Relaxed structures: Im-3m Na(110) on C2/m Ta2Te3(20-1)

6 cells of Na(110) on 2 of Ta2Te3(20-1), with [1-13] along [010]; the film is strained by +1.6% and −4.1% in the plane and +0.8% along its normal. The learned potential PET-MAD placed the film on the substrate, for up to three pairs of terminations. DFT then relaxed up to 6 Å on each side of the interface, with the rest of the substrate held and the rest of the film rigid, and the same atoms of each slab alone.

The interface (Na24Ta16Te24), relaxed in r2SCAN+rVV10:
64
Lattice="-7.0381 0 0 -1.7595 -10.2702 0 0 0 38.4" pbc="T T F"
Te -5.278 -3.469 7.694
Te -1.759 -3.469 7.694
Te -7.038 -7.047 8.532
Te -3.519 -7.047 8.532
Te -7.042 -0.183 8.452
Te -3.523 -0.183 8.452
Ta -7.04 -4.421 9.64
Ta -3.521 -4.421 9.64
Ta -5.28 -1.868 9.989
Ta -1.762 -1.868 9.989
Ta -7.046 -9.2 10.36
Ta -3.527 -9.2 10.36
Ta -5.28 -6.638 10.674
Ta -1.762 -6.638 10.674
Te -5.277 -4.027 11.778
Te -1.758 -4.027 11.778
Te -7.043 -0.615 11.895
Te -3.524 -0.615 11.895
Te -7.038 -7.568 12.619
Te -3.519 -7.568 12.619
Te -7.038 -3.085 15.04
Te -3.519 -3.085 15.04
Te -7.034 -10.037 15.76
Te -3.514 -10.04 15.76
Te -5.279 -6.681 15.846
Te -1.759 -6.681 15.845
Ta -5.281 -4.066 16.963
Ta -1.759 -4.066 16.963
Ta -7.03 -1.444 17.294
Ta -3.516 -1.443 17.294
Ta -5.275 -8.79 17.686
Ta -1.758 -8.79 17.685
Ta -7.039 -6.215 17.963
Ta -3.519 -6.218 17.962
Te -7.041 -3.598 19.093
Te -3.522 -3.604 19.086
Te -5.273 -0.212 19.207
Te -1.752 -0.217 19.203
Te -5.287 -7.099 19.962
Te -1.765 -7.099 19.962
Na -3.412 -1.701 21.548
Na -6.906 -1.67 21.616
Na -7.029 -5.201 21.821
Na -3.51 -5.211 21.808
Na -3.595 -8.815 21.946
Na -7.116 -8.79 21.99
Na -1.472 -2.925 24.615
Na -5.107 -3.946 24.742
Na -5.417 -7.424 24.833
Na -1.81 -6.369 24.818
Na -4.282 -0.578 24.783
Na -2.325 -9.831 24.912
Na -7.498 -8.583 27.775
Na -3.686 -6.871 27.775
Na -6.912 -5.159 27.775
Na -3.099 -3.448 27.775
Na -6.325 -1.736 27.775
Na -2.513 -0.024 27.775
Na -2.366 -9.435 30.755
Na -5.592 -7.723 30.755
Na -1.78 -6.011 30.755
Na -5.005 -4.3 30.755
Na -1.193 -2.588 30.755
Na -4.419 -0.876 30.755

The strained slab of Im-3m Na(110) alone (Na24), relaxed in r2SCAN+rVV10:
24
Lattice="-7.0381 0 0 -1.7595 -10.2702 0 0 0 22.4" pbc="T T F"
Na -7.512 -8.561 6.78
Na -3.699 -6.87 6.792
Na -6.912 -5.141 6.784
Na -3.11 -3.447 6.791
Na -6.339 -1.716 6.779
Na -2.532 -0.022 6.777
Na -2.374 -9.439 9.694
Na -5.605 -7.736 9.706
Na -1.79 -6.013 9.698
Na -5.021 -4.301 9.703
Na -1.204 -2.58 9.701
Na -4.433 -0.889 9.693
Na -7.508 -8.572 12.644
Na -3.696 -6.86 12.644
Na -6.922 -5.149 12.644
Na -3.109 -3.437 12.644
Na -6.335 -1.725 12.644
Na -2.523 -0.014 12.644
Na -2.376 -9.424 15.623
Na -5.602 -7.712 15.623
Na -1.79 -6.001 15.623
Na -5.015 -4.289 15.623
Na -1.203 -2.577 15.623
Na -4.429 -0.865 15.623
